Relaxed structures: P63mc BeO(0001)B on Cmc21 Si2N2O(110)

8 cells of BeO(0001)B on 2 of Si2N2O(110), with [11-20] along [1-10]; the film is strained by +4.1% and −3.0% in the plane and −0.1% along its normal. The learned potential PET-MAD placed the film on the substrate, for up to three pairs of terminations. DFT then relaxed up to 6 Å on each side of the interface, with the rest of the substrate held and the rest of the film rigid, and the same atoms of each slab alone.

The interface (72 Be, 32 N, 88 O and 32 Si atoms), relaxed in r2SCAN+rVV10:
224
Lattice="0 5.2174 0 -9.6977 0 0 0 0 50.4" pbc="T T F"
N -8.97 2.259 6.753
N -4.121 2.259 6.753
Si -7.467 2.621 7.17
Si -2.618 2.621 7.17
O -6.883 4.103 7.28
O -2.034 4.103 7.28
N -6.517 1.462 7.912
N -1.668 1.462 7.912
Si -9.67 1.683 8.153
Si -4.821 1.683 8.153
Si -7.272 0.007 8.432
Si -2.423 0.007 8.432
N -8.953 0.19 8.721
N -4.104 0.19 8.721
O -9.477 2.77 9.388
O -4.628 2.77 9.388
Si -4.852 4.314 9.838
Si -0.003 4.314 9.838
N -6.53 4.71 9.897
N -1.681 4.71 9.897
N -8.95 4.506 11.377
N -4.102 4.506 11.377
Si -7.278 4.879 11.44
Si -2.429 4.879 11.44
O -7.019 1.174 11.971
O -2.17 1.174 11.971
N -6.524 3.775 12.531
N -1.675 3.775 12.531
Si -4.85 4.005 12.847
Si -0.001 4.005 12.847
Si -7.274 2.328 13.085
Si -2.425 2.328 13.085
N -8.948 2.558 13.401
N -4.1 2.558 13.401
O -9.443 5.16 13.962
O -4.594 5.16 13.962
Si -4.85 1.455 14.497
Si -0.001 1.455 14.497
N -6.524 1.84 14.562
N -1.675 1.84 14.562
N -8.948 1.605 16.039
N -4.1 1.605 16.039
Si -7.274 1.991 16.104
Si -2.425 1.991 16.104
O -7.019 3.503 16.639
O -2.17 3.503 16.639
N -6.524 0.887 17.2
N -1.675 0.887 17.2
Si -4.85 1.118 17.516
Si -0.001 1.118 17.516
Si -7.274 4.658 17.754
Si -2.425 4.658 17.754
N -8.948 4.888 18.07
N -4.1 4.888 18.07
O -9.443 2.272 18.63
O -4.594 2.272 18.63
Si -4.852 3.782 19.166
Si -0.003 3.782 19.166
N -6.525 4.166 19.227
N -1.676 4.166 19.227
N -8.95 3.95 20.71
N -4.101 3.95 20.71
Si -7.284 4.395 20.756
Si -2.435 4.395 20.756
O -7.115 0.75 21.142
O -2.266 0.75 21.142
N -6.529 3.328 21.902
N -1.68 3.328 21.902
Si -9.691 3.511 22.205
Si -4.842 3.512 22.206
Si -7.282 1.826 22.361
Si -2.433 1.826 22.361
N -8.948 2.069 22.789
N -4.099 2.069 22.788
O -9.318 4.662 23.306
O -4.469 4.662 23.306
N -6.545 1.193 23.738
N -1.696 1.193 23.738
Si -4.908 0.928 23.785
Si -0.059 0.928 23.785
Be -7.4 1.048 25.043
Be -2.551 1.048 25.043
O -9.096 1.002 25.407
O -4.247 1.001 25.407
O -7.081 2.267 26.148
O -2.232 2.267 26.148
O -9.538 3.614 26.086
O -4.689 3.614 26.086
O -7.05 4.997 26.093
O -2.201 4.997 26.093
Be -8.675 4.837 26.436
Be -3.826 4.837 26.436
Be -8.683 2.407 26.478
Be -3.835 2.407 26.478
Be -6.215 3.626 26.486
Be -1.366 3.626 26.486
Be -6.528 1.015 26.857
Be -1.68 1.015 26.857
O -8.708 2.299 28.189
O -3.859 2.299 28.189
O -6.284 3.629 28.232
O -1.435 3.629 28.232
O -8.699 4.952 28.172
O -3.85 4.952 28.173
O -6.249 1.015 28.325
O -1.4 1.015 28.325
Be -9.545 3.628 28.721
Be -4.696 3.628 28.721
Be -9.493 1.014 28.782
Be -4.644 1.014 28.782
Be -7.115 2.355 28.787
Be -2.267 2.355 28.787
Be -7.117 4.897 28.788
Be -2.268 4.897 28.788
O -9.553 1.017 30.409
O -4.704 1.017 30.409
O -7.128 2.321 30.409
O -2.28 2.321 30.409
O -9.553 3.626 30.409
O -4.704 3.626 30.409
O -7.128 4.93 30.409
O -2.28 4.93 30.409
Be -6.297 1.017 30.94
Be -1.448 1.017 30.94
Be -8.721 2.321 30.94
Be -3.872 2.321 30.94
Be -6.297 3.626 30.94
Be -1.448 3.626 30.94
Be -8.721 4.93 30.94
Be -3.872 4.93 30.94
O -6.274 1.017 32.59
O -1.425 1.017 32.59
O -8.698 2.321 32.59
O -3.849 2.321 32.59
O -6.274 3.625 32.59
O -1.425 3.625 32.59
O -8.698 4.93 32.59
O -3.849 4.93 32.59
Be -9.53 1.017 33.12
Be -4.681 1.017 33.12
Be -7.106 2.321 33.12
Be -2.257 2.321 33.12
Be -9.53 3.626 33.12
Be -4.681 3.626 33.12
Be -7.106 4.93 33.12
Be -2.257 4.93 33.12
O -9.553 1.017 34.769
O -4.704 1.017 34.769
O -7.128 2.321 34.769
O -2.28 2.321 34.769
O -9.553 3.626 34.769
O -4.704 3.626 34.769
O -7.128 4.93 34.769
O -2.28 4.93 34.769
Be -6.297 1.017 35.3
Be -1.448 1.017 35.3
Be -8.721 2.321 35.3
Be -3.872 2.321 35.3
Be -6.297 3.626 35.3
Be -1.448 3.626 35.3
Be -8.721 4.93 35.3
Be -3.872 4.93 35.3
O -6.274 1.017 36.95
O -1.425 1.017 36.95
O -8.698 2.321 36.95
O -3.849 2.321 36.95
O -6.274 3.625 36.95
O -1.425 3.625 36.95
O -8.698 4.93 36.95
O -3.849 4.93 36.95
Be -9.53 1.017 37.479
Be -4.681 1.017 37.479
Be -7.106 2.321 37.479
Be -2.257 2.321 37.479
Be -9.53 3.626 37.479
Be -4.681 3.626 37.479
Be -7.106 4.93 37.479
Be -2.257 4.93 37.479
O -9.553 1.017 39.129
O -4.704 1.017 39.129
O -7.128 2.321 39.129
O -2.28 2.321 39.129
O -9.553 3.626 39.129
O -4.704 3.626 39.129
O -7.128 4.93 39.129
O -2.28 4.93 39.129
Be -6.297 1.017 39.66
Be -1.448 1.017 39.66
Be -8.721 2.321 39.66
Be -3.872 2.321 39.66
Be -6.297 3.626 39.66
Be -1.448 3.626 39.66
Be -8.721 4.93 39.66
Be -3.872 4.93 39.66
O -6.265 1.015 41.289
O -1.414 1.013 41.311
O -8.701 2.311 41.3
O -3.853 2.325 41.3
O -6.263 3.622 41.311
O -1.416 3.624 41.289
O -8.702 4.934 41.3
O -3.853 4.92 41.3
Be -9.535 1.014 41.757
Be -4.686 3.623 41.757
Be -4.71 1.014 41.865
Be -7.082 2.284 41.875
Be -2.233 2.354 41.874
Be -9.559 3.623 41.865
Be -2.233 4.893 41.875
Be -7.082 4.962 41.874
O -9.555 1.016 43.508
O -4.611 1.016 43.466
O -2.316 2.279 43.47
O -7.166 2.357 43.473
O -9.46 3.625 43.466
O -4.706 3.625 43.508
O -7.165 4.888 43.47
O -2.317 4.966 43.473
Be -1.483 1.015 43.667
Be -8.681 2.346 43.658
Be -3.831 2.295 43.656
Be -6.332 3.624 43.667
Be -8.68 4.904 43.656
Be -3.833 4.954 43.658

The strained slab of P63mc BeO(0001)B alone (72 Be and 72 O atoms), relaxed in r2SCAN+rVV10:
144
Lattice="0 5.2174 0 -9.6977 0 0 0 0 32" pbc="T T F"
Be -7.903 1.018 6.906
Be -3.054 1.018 6.906
O -7.146 2.255 7.426
O -2.298 2.255 7.426
O -7.147 4.998 7.426
O -2.298 4.998 7.426
O -9.382 1.018 7.455
O -4.533 1.018 7.455
O -9.598 3.627 7.557
O -4.75 3.627 7.557
Be -6.302 3.627 7.868
Be -1.454 3.627 7.868
Be -6.137 1.018 8.006
Be -1.288 1.018 8.006
Be -8.792 2.431 8.087
Be -3.943 2.431 8.087
Be -8.792 4.822 8.087
Be -3.943 4.822 8.087
O -6.227 1.018 9.633
O -1.378 1.018 9.633
O -6.298 3.626 9.63
O -1.45 3.626 9.63
O -8.69 2.325 9.688
O -3.841 2.325 9.688
O -8.689 4.927 9.688
O -3.841 4.927 9.688
Be -9.508 1.018 10.218
Be -4.659 1.018 10.218
Be -7.09 2.33 10.188
Be -2.242 2.33 10.188
Be -9.55 3.626 10.204
Be -4.702 3.626 10.204
Be -7.09 4.923 10.188
Be -2.242 4.923 10.188
O -9.544 1.017 11.838
O -4.695 1.017 11.838
O -7.119 2.321 11.838
O -2.271 2.321 11.838
O -9.544 3.626 11.838
O -4.695 3.626 11.838
O -7.119 4.93 11.838
O -2.271 4.93 11.838
Be -6.287 1.017 12.369
Be -1.439 1.017 12.369
Be -8.712 2.321 12.369
Be -3.863 2.321 12.369
Be -6.287 3.626 12.369
Be -1.439 3.626 12.369
Be -8.712 4.93 12.369
Be -3.863 4.93 12.369
O -6.265 1.017 14.018
O -1.416 1.017 14.018
O -8.689 2.321 14.018
O -3.84 2.321 14.018
O -6.265 3.626 14.018
O -1.416 3.626 14.018
O -8.689 4.93 14.018
O -3.84 4.93 14.018
Be -9.521 1.017 14.548
Be -4.672 1.017 14.548
Be -7.097 2.322 14.548
Be -2.248 2.322 14.548
Be -9.521 3.626 14.548
Be -4.672 3.626 14.548
Be -7.097 4.93 14.548
Be -2.248 4.93 14.548
O -9.544 1.017 16.198
O -4.695 1.017 16.198
O -7.119 2.321 16.198
O -2.271 2.321 16.198
O -9.544 3.626 16.198
O -4.695 3.626 16.198
O -7.119 4.93 16.198
O -2.271 4.93 16.198
Be -6.287 1.017 16.729
Be -1.439 1.017 16.729
Be -8.712 2.321 16.729
Be -3.863 2.321 16.729
Be -6.287 3.626 16.729
Be -1.439 3.626 16.729
Be -8.712 4.93 16.729
Be -3.863 4.93 16.729
O -6.265 1.017 18.378
O -1.416 1.017 18.378
O -8.689 2.321 18.378
O -3.84 2.321 18.378
O -6.265 3.626 18.378
O -1.416 3.626 18.378
O -8.689 4.93 18.378
O -3.84 4.93 18.378
Be -9.521 1.017 18.908
Be -4.672 1.017 18.908
Be -7.097 2.322 18.908
Be -2.248 2.322 18.908
Be -9.521 3.626 18.908
Be -4.672 3.626 18.908
Be -7.097 4.93 18.908
Be -2.248 4.93 18.908
O -9.544 1.017 20.557
O -4.695 1.017 20.557
O -7.119 2.321 20.557
O -2.271 2.321 20.557
O -9.544 3.626 20.557
O -4.695 3.626 20.557
O -7.119 4.93 20.557
O -2.271 4.93 20.557
Be -6.287 1.017 21.089
Be -1.439 1.017 21.089
Be -8.712 2.321 21.089
Be -3.863 2.321 21.089
Be -6.287 3.626 21.089
Be -1.439 3.626 21.089
Be -8.712 4.93 21.089
Be -3.863 4.93 21.089
O -6.256 1.015 22.718
O -1.405 1.013 22.74
O -8.692 2.312 22.729
O -3.844 2.325 22.729
O -6.254 3.622 22.74
O -1.407 3.624 22.718
O -8.693 4.934 22.729
O -3.843 4.92 22.729
Be -9.526 1.015 23.186
Be -4.677 3.623 23.186
Be -4.701 1.014 23.294
Be -7.073 2.284 23.304
Be -2.224 2.354 23.302
Be -9.55 3.623 23.294
Be -2.224 4.893 23.304
Be -7.073 4.963 23.302
O -9.546 1.016 24.936
O -4.602 1.016 24.894
O -2.307 2.279 24.899
O -7.157 2.357 24.901
O -9.451 3.625 24.894
O -4.697 3.625 24.936
O -7.156 4.888 24.899
O -2.308 4.966 24.901
Be -1.474 1.015 25.096
Be -8.672 2.346 25.087
Be -3.822 2.295 25.084
Be -6.323 3.624 25.096
Be -8.671 4.904 25.084
Be -3.823 4.955 25.087

The interface (72 Be, 32 N, 88 O and 32 Si atoms), relaxed in r2SCAN+rVV10:
224
Lattice="0 5.2174 0 -9.6977 0 0 0 0 51.2" pbc="T T F"
N -8.97 2.259 6.565
N -4.121 2.259 6.565
Si -7.467 2.621 6.982
Si -2.618 2.621 6.982
O -6.883 4.103 7.092
O -2.034 4.103 7.092
N -6.517 1.462 7.724
N -1.668 1.462 7.724
Si -9.67 1.683 7.965
Si -4.821 1.683 7.965
Si -7.272 0.007 8.244
Si -2.423 0.007 8.244
N -8.953 0.19 8.533
N -4.104 0.19 8.533
O -9.477 2.77 9.2
O -4.628 2.77 9.2
Si -4.852 4.314 9.65
Si -0.003 4.314 9.65
N -6.53 4.71 9.709
N -1.681 4.71 9.709
N -8.95 4.506 11.189
N -4.102 4.506 11.189
Si -7.278 4.879 11.252
Si -2.429 4.879 11.252
O -7.019 1.174 11.783
O -2.17 1.174 11.783
N -6.524 3.775 12.343
N -1.675 3.775 12.343
Si -4.85 4.005 12.659
Si -0.001 4.005 12.659
Si -7.274 2.328 12.897
Si -2.425 2.328 12.897
N -8.948 2.558 13.213
N -4.1 2.558 13.213
O -9.443 5.16 13.774
O -4.594 5.16 13.774
Si -4.85 1.455 14.309
Si -0.001 1.455 14.309
N -6.524 1.84 14.374
N -1.675 1.84 14.374
N -8.948 1.605 15.851
N -4.1 1.605 15.851
Si -7.274 1.991 15.916
Si -2.425 1.991 15.916
O -7.019 3.503 16.451
O -2.17 3.503 16.451
N -6.524 0.887 17.012
N -1.675 0.887 17.012
Si -4.85 1.118 17.328
Si -0.001 1.118 17.328
Si -7.274 4.658 17.566
Si -2.425 4.658 17.566
N -8.948 4.888 17.882
N -4.1 4.888 17.882
O -9.443 2.272 18.442
O -4.594 2.272 18.442
Si -4.848 3.782 18.972
Si -0.005 3.784 18.979
N -6.523 4.15 19.034
N -1.675 4.192 19.054
N -8.949 3.938 20.518
N -4.092 3.945 20.509
Si -7.279 4.348 20.564
Si -2.426 4.381 20.598
O -7.108 0.703 20.949
O -2.197 0.686 21.13
N -6.521 3.267 21.701
N -1.675 3.293 21.717
Si -9.693 3.526 22.016
Si -4.837 3.465 21.987
Si -7.278 1.764 22.17
Si -2.417 1.837 22.28
N -4.108 2.031 22.584
N -8.924 2.098 22.603
O -4.452 4.625 23.062
O -9.408 4.716 23.088
Si -4.904 0.873 23.559
Si -0.031 0.985 23.624
N -6.569 1.066 23.554
N -1.671 1.383 23.749
Be -2.422 0.55 24.873
Be -7.276 1.614 24.857
O -4.218 0.89 25.157
O -8.995 1.083 25.189
O -6.41 2.608 25.622
O -1.568 4.704 25.565
O -8.803 3.617 25.673
O -3.927 3.567 25.668
Be -4.902 2.426 26.11
Be -0.058 4.788 26.107
Be -9.365 2.302 26.177
Be -4.506 4.88 26.165
Be -7.412 3.503 26.302
Be -2.53 3.745 26.253
O -4.871 2.288 27.736
O -0.021 2.277 27.692
O -4.867 4.928 27.681
O -0.025 4.922 27.731
O -7.315 1.004 27.788
O -2.47 0.996 27.788
O -7.301 3.636 27.823
O -2.431 3.588 27.79
Be -8.838 0.973 28.292
Be -3.992 1.02 28.29
Be -1.649 2.246 28.287
Be -6.479 2.261 28.292
Be -8.909 3.629 28.318
Be -4.05 3.582 28.307
Be -6.497 4.972 28.294
Be -1.631 4.957 28.29
O -8.869 0.998 29.934
O -4.02 0.998 29.934
O -6.445 2.303 29.934
O -1.596 2.303 29.934
O -8.869 3.607 29.934
O -4.02 3.607 29.934
O -6.445 4.912 29.934
O -1.596 4.912 29.934
Be -7.277 0.999 30.464
Be -2.428 0.999 30.464
Be -4.852 2.303 30.464
Be -0.004 2.303 30.464
Be -7.277 3.608 30.464
Be -2.428 3.608 30.464
Be -4.852 4.912 30.464
Be -0.004 4.912 30.464
O -7.299 0.999 32.113
O -2.451 0.999 32.113
O -4.875 2.303 32.113
O -0.026 2.303 32.113
O -7.299 3.607 32.113
O -2.451 3.607 32.113
O -4.875 4.912 32.113
O -0.026 4.912 32.113
Be -8.892 0.999 32.644
Be -4.043 0.999 32.644
Be -6.468 2.303 32.644
Be -1.619 2.303 32.644
Be -8.892 3.607 32.644
Be -4.043 3.607 32.644
Be -6.468 4.912 32.644
Be -1.619 4.912 32.644
O -8.869 0.998 34.294
O -4.02 0.998 34.294
O -6.445 2.303 34.294
O -1.596 2.303 34.294
O -8.869 3.607 34.294
O -4.02 3.607 34.294
O -6.445 4.912 34.294
O -1.596 4.912 34.294
Be -7.277 0.999 34.824
Be -2.428 0.999 34.824
Be -4.852 2.303 34.824
Be -0.004 2.303 34.824
Be -7.277 3.608 34.824
Be -2.428 3.608 34.824
Be -4.852 4.912 34.824
Be -0.004 4.912 34.824
O -7.299 0.999 36.473
O -2.451 0.999 36.473
O -4.875 2.303 36.473
O -0.026 2.303 36.473
O -7.299 3.607 36.473
O -2.451 3.607 36.473
O -4.875 4.912 36.473
O -0.026 4.912 36.473
Be -8.892 0.999 37.004
Be -4.043 0.999 37.004
Be -6.468 2.303 37.004
Be -1.619 2.303 37.004
Be -8.892 3.607 37.004
Be -4.043 3.607 37.004
Be -6.468 4.912 37.004
Be -1.619 4.912 37.004
O -8.869 0.998 38.654
O -4.02 0.998 38.654
O -6.445 2.303 38.654
O -1.596 2.303 38.654
O -8.869 3.607 38.654
O -4.02 3.607 38.654
O -6.445 4.912 38.654
O -1.596 4.912 38.654
Be -7.277 0.999 39.183
Be -2.428 0.999 39.183
Be -4.852 2.303 39.183
Be -0.004 2.303 39.183
Be -7.277 3.608 39.183
Be -2.428 3.608 39.183
Be -4.852 4.912 39.183
Be -0.004 4.912 39.183
O -7.296 0.996 40.8
O -2.48 1.001 40.837
O -4.878 2.288 40.835
O -0.02 2.315 40.836
O -7.329 3.609 40.837
O -2.447 3.604 40.8
O -4.869 4.923 40.836
O -0.029 4.896 40.835
Be -8.908 0.996 41.309
Be -6.466 2.322 41.31
Be -1.607 2.282 41.302
Be -4.059 3.605 41.309
Be -6.456 4.891 41.302
Be -1.617 4.931 41.31
Be -4.059 0.998 41.51
Be -8.908 3.607 41.51
O -8.796 0.993 42.913
O -6.456 2.268 42.924
O -1.61 2.327 42.916
O -3.947 3.602 42.913
O -6.459 4.936 42.916
O -1.607 4.877 42.924
Be -7.27 0.993 43.059
Be -2.421 3.601 43.059
O -4.084 0.994 43.328
O -8.933 3.602 43.328
Be -2.011 0.994 43.699
Be -0.062 2.144 43.65
Be -4.908 2.454 43.657
Be -6.86 3.603 43.699
Be -4.911 4.753 43.65
Be -0.059 5.062 43.657
O -0.704 1.004 44.653
O -5.553 3.613 44.653

The strained slab of P63mc BeO(0001)B alone (72 Be and 72 O atoms), relaxed in r2SCAN+rVV10:
144
Lattice="0 5.2174 0 -9.6977 0 0 0 0 32" pbc="T T F"
O -8.835 0.992 6.505
O -3.987 1.009 6.505
O -6.436 2.305 6.507
O -8.836 3.618 6.505
O -3.986 3.601 6.505
O -1.588 4.914 6.508
Be -4.84 2.305 6.886
Be -9.689 4.914 6.886
Be -2.558 0.784 6.999
Be -7.407 1.218 6.999
Be -9.383 2.305 7.011
Be -7.407 3.393 6.999
Be -2.558 3.827 6.999
Be -4.534 4.914 7.011
O -7.277 0.987 8.592
O -2.428 1.015 8.593
O -4.867 2.305 8.646
O -0.032 2.305 8.587
O -7.277 3.624 8.593
O -2.427 3.595 8.593
O -4.881 4.914 8.587
O -0.018 4.914 8.646
Be -8.897 0.974 9.143
Be -4.048 1.027 9.143
Be -6.419 2.305 9.137
Be -1.603 2.305 9.14
Be -8.897 3.636 9.143
Be -4.048 3.583 9.143
Be -6.453 4.914 9.14
Be -1.57 4.914 9.138
O -8.856 1 10.779
O -4.007 1 10.779
O -6.432 2.305 10.779
O -1.583 2.305 10.779
O -8.856 3.609 10.779
O -4.007 3.609 10.779
O -6.432 4.913 10.779
O -1.583 4.913 10.779
Be -7.264 1.001 11.309
Be -2.415 1.001 11.309
Be -9.688 2.305 11.309
Be -4.839 2.305 11.309
Be -7.264 3.609 11.309
Be -2.415 3.609 11.309
Be -9.688 4.914 11.309
Be -4.839 4.914 11.309
O -7.286 1 12.959
O -2.437 1 12.959
O -4.862 2.305 12.959
O -0.013 2.305 12.959
O -7.286 3.609 12.959
O -2.437 3.609 12.959
O -4.862 4.914 12.959
O -0.013 4.914 12.959
Be -8.879 1 13.49
Be -4.03 1 13.49
Be -6.455 2.305 13.49
Be -1.606 2.305 13.49
Be -8.879 3.609 13.49
Be -4.03 3.609 13.49
Be -6.455 4.913 13.49
Be -1.606 4.913 13.49
O -8.856 1 15.139
O -4.007 1 15.139
O -6.432 2.305 15.139
O -1.583 2.305 15.139
O -8.856 3.609 15.139
O -4.007 3.609 15.139
O -6.432 4.913 15.139
O -1.583 4.913 15.139
Be -7.264 1.001 15.669
Be -2.415 1.001 15.669
Be -9.688 2.305 15.669
Be -4.839 2.305 15.669
Be -7.264 3.609 15.669
Be -2.415 3.609 15.669
Be -9.688 4.914 15.669
Be -4.839 4.914 15.669
O -7.286 1 17.318
O -2.437 1 17.318
O -4.862 2.305 17.318
O -0.013 2.305 17.318
O -7.286 3.609 17.318
O -2.437 3.609 17.318
O -4.862 4.914 17.318
O -0.013 4.914 17.318
Be -8.879 1 17.85
Be -4.03 1 17.85
Be -6.455 2.305 17.85
Be -1.606 2.305 17.85
Be -8.879 3.609 17.85
Be -4.03 3.609 17.85
Be -6.455 4.913 17.85
Be -1.606 4.913 17.85
O -8.856 1 19.499
O -4.007 1 19.499
O -6.432 2.305 19.499
O -1.583 2.305 19.499
O -8.856 3.609 19.499
O -4.007 3.609 19.499
O -6.432 4.913 19.499
O -1.583 4.913 19.499
Be -7.264 1.001 20.029
Be -2.415 1.001 20.029
Be -9.688 2.305 20.029
Be -4.839 2.305 20.029
Be -7.264 3.609 20.029
Be -2.415 3.609 20.029
Be -9.688 4.914 20.029
Be -4.839 4.914 20.029
O -7.283 0.997 21.646
O -2.434 3.606 21.646
O -2.467 1.002 21.682
O -4.864 2.29 21.681
O -0.007 2.317 21.681
O -7.316 3.611 21.682
O -4.856 4.925 21.681
O -0.016 4.898 21.681
Be -1.594 2.284 22.148
Be -6.443 4.893 22.148
Be -8.895 0.998 22.154
Be -6.453 2.324 22.156
Be -4.046 3.607 22.154
Be -1.604 4.933 22.156
Be -4.046 1 22.356
Be -8.895 3.609 22.356
O -8.783 0.995 23.758
O -6.443 2.27 23.769
O -1.597 2.329 23.761
O -3.934 3.604 23.758
O -6.446 4.937 23.761
O -1.594 4.878 23.769
Be -7.257 0.995 23.904
Be -2.408 3.603 23.904
O -4.071 0.996 24.173
O -8.92 3.604 24.173
Be -1.998 0.996 24.544
Be -0.049 2.146 24.496
Be -4.895 2.455 24.502
Be -6.847 3.605 24.544
Be -4.898 4.755 24.496
Be -0.046 5.064 24.502
O -0.691 1.006 25.498
O -5.54 3.615 25.498
